Relaxed structures from a DFT study of the reaction In(CH3)3(g) → In(CH3)2* + CH3* (dissociative adsorption) at two bonded surface atoms (bare Si and bare Si) on otherwise H-covered Si(110)

They can include metastable forms and reference structures, such as a clean host or a free molecule. Learned potentials proposed many of the starting structures, and made any amorphous part.

A slab (C3H31InSi60), relaxed in r2SCAN+rVV10 with the first 24 atoms held:
95
Lattice="11.5311 0 0 0 10.8716 0 0 0 27.5" pbc="T T F"
H 0 0.499 6
H 3.844 0.499 6
H 7.687 0.499 6
H 1.922 3.578 6
H 5.766 3.578 6
H 9.609 3.578 6
H 0 5.934 6
H 3.844 5.934 6
H 7.687 5.934 6
H 1.922 9.014 6
H 5.766 9.014 6
H 9.609 9.014 6
Si 0 1.359 7.217
Si 3.844 1.359 7.217
Si 7.687 1.359 7.217
Si 1.922 2.718 7.217
Si 5.766 2.718 7.217
Si 9.609 2.718 7.217
Si 0 6.795 7.217
Si 3.844 6.795 7.217
Si 7.687 6.795 7.217
Si 1.922 8.154 7.217
Si 5.766 8.154 7.217
Si 9.609 8.154 7.217
Si 7.686 0.004 9.129
Si 11.528 0 9.13
Si 1.924 4.079 9.125
Si 5.766 4.074 9.135
Si 9.61 4.077 9.129
Si -0.001 5.434 9.129
Si 3.847 5.434 9.129
Si 7.688 5.433 9.13
Si 1.919 9.514 9.131
Si 5.77 9.513 9.13
Si 9.605 9.514 9.131
Si 3.845 10.865 9.131
Si 3.852 1.374 11.048
Si 7.686 1.361 11.048
Si 11.526 1.361 11.047
Si 1.918 2.719 11.042
Si 3.848 6.798 11.042
Si 11.526 6.8 11.042
Si 5.774 8.148 11.043
Si 1.922 8.151 11.046
Si 5.772 2.733 11.073
Si 9.606 2.723 11.05
Si 7.688 6.783 11.054
Si 9.605 8.156 11.052
Si 1.91 4.119 12.929
Si 7.697 0.016 12.972
Si 11.53 0.004 12.966
Si 5.743 4.066 13.016
Si 9.602 4.071 12.978
Si 7.677 5.43 12.984
Si 3.846 5.452 12.965
Si 11.506 5.455 12.967
Si 1.902 9.5 12.973
Si 5.803 9.494 12.968
Si 9.607 9.512 12.974
Si 3.856 10.807 12.956
Si 3.978 1.672 14.485
Si 1.933 2.732 14.833
Si 0.015 1.371 14.875
Si 7.645 1.398 14.864
Si 9.606 2.7 14.889
Si 3.84 6.804 14.883
Si 7.688 6.793 14.898
Si 11.527 6.807 14.889
Si 1.921 8.146 14.89
Si 5.768 8.137 14.887
Si 9.604 8.147 14.889
Si 5.823 2.888 15.092
H 0.058 0.509 16.094
H 7.662 0.504 16.062
H 2.043 3.587 16.051
H 9.623 3.587 16.089
H 3.834 5.917 16.08
H 7.695 5.92 16.11
H 11.529 5.917 16.09
H 1.927 9.04 16.088
H 5.762 9.03 16.085
H 9.603 9.027 16.097
H 4.967 0.404 16.897
H 3.383 1.21 17.131
C 4.37 1.026 17.573
In 5.381 2.981 17.883
H 3.15 4.635 18.044
H 8.023 2.123 18.093
H 7.979 3.895 18.16
H 4.601 5.587 18.412
H 4.21 0.451 18.488
C 7.482 2.982 18.49
C 4.113 4.622 18.555
H 7.531 2.945 19.581
H 3.927 4.493 19.624

A slab (C3H31InSi60), relaxed in r2SCAN+rVV10 with the first 24 atoms held:
95
Lattice="11.5311 0 0 0 10.8716 0 0 0 27.5" pbc="T T F"
H 0 0.499 6
H 3.844 0.499 6
H 7.687 0.499 6
H 1.922 3.578 6
H 5.766 3.578 6
H 9.609 3.578 6
H 0 5.934 6
H 3.844 5.934 6
H 7.687 5.934 6
H 1.922 9.014 6
H 5.766 9.014 6
H 9.609 9.014 6
Si 0 1.359 7.217
Si 3.844 1.359 7.217
Si 7.687 1.359 7.217
Si 1.922 2.718 7.217
Si 5.766 2.718 7.217
Si 9.609 2.718 7.217
Si 0 6.795 7.217
Si 3.844 6.795 7.217
Si 7.687 6.795 7.217
Si 1.922 8.154 7.217
Si 5.766 8.154 7.217
Si 9.609 8.154 7.217
Si 3.845 0.004 9.135
Si 7.686 0.003 9.13
Si 1.924 4.078 9.127
Si 5.765 4.073 9.141
Si 9.608 4.079 9.128
Si 0 5.432 9.128
Si 3.845 5.433 9.129
Si 7.685 5.433 9.13
Si 1.924 9.514 9.129
Si 5.765 9.516 9.126
Si 9.606 9.514 9.129
Si 0 10.869 9.127
Si 0.003 1.369 11.034
Si 7.687 1.366 11.046
Si 1.925 2.724 11.047
Si 9.611 2.724 11.048
Si 3.846 6.788 11.05
Si 11.528 6.793 11.045
Si 1.921 8.146 11.042
Si 5.764 8.148 11.035
Si 9.606 8.147 11.042
Si 3.845 1.361 11.06
Si 5.764 2.724 11.076
Si 7.683 6.787 11.052
Si -0.001 0.012 12.948
Si 1.918 9.523 12.946
Si 5.764 9.512 12.944
Si 9.617 9.521 12.947
Si 1.916 4.082 12.969
Si 5.761 4.055 13.029
Si 9.61 4.081 12.972
Si 0.001 5.446 12.972
Si 3.846 5.427 12.972
Si 7.682 5.426 12.977
Si 3.841 10.867 12.977
Si 7.689 10.864 12.951
Si 5.781 8.146 14.849
Si 3.824 1.29 14.93
Si 7.674 1.346 14.863
Si 11.529 1.373 14.858
Si 1.942 2.689 14.855
Si 5.732 2.66 14.944
Si 9.595 2.699 14.871
Si 0.006 6.822 14.884
Si 3.848 6.821 14.863
Si 7.714 6.825 14.864
Si 1.933 8.164 14.856
Si 9.624 8.177 14.868
H 11.516 0.471 16.048
H 5.781 9.033 16.047
H 7.709 0.463 16.072
H 1.935 3.557 16.077
H 9.594 3.569 16.088
H 0.009 5.955 16.102
H 3.815 5.986 16.101
H 7.742 5.989 16.103
H 1.969 9.05 16.08
H 9.616 9.05 16.082
C 5.732 3.583 16.594
H 6.538 4.314 16.657
H 4.784 4.099 16.758
In 3.542 0.128 17.249
H 5.873 2.855 17.398
H 6.128 10.294 17.97
H 1.28 1.461 18.115
H 0.97 10.595 18.142
C 1.711 0.492 18.366
C 5.148 10.1 18.402
H 5 9.021 18.464
H 1.939 0.459 19.432
H 5.104 10.51 19.413
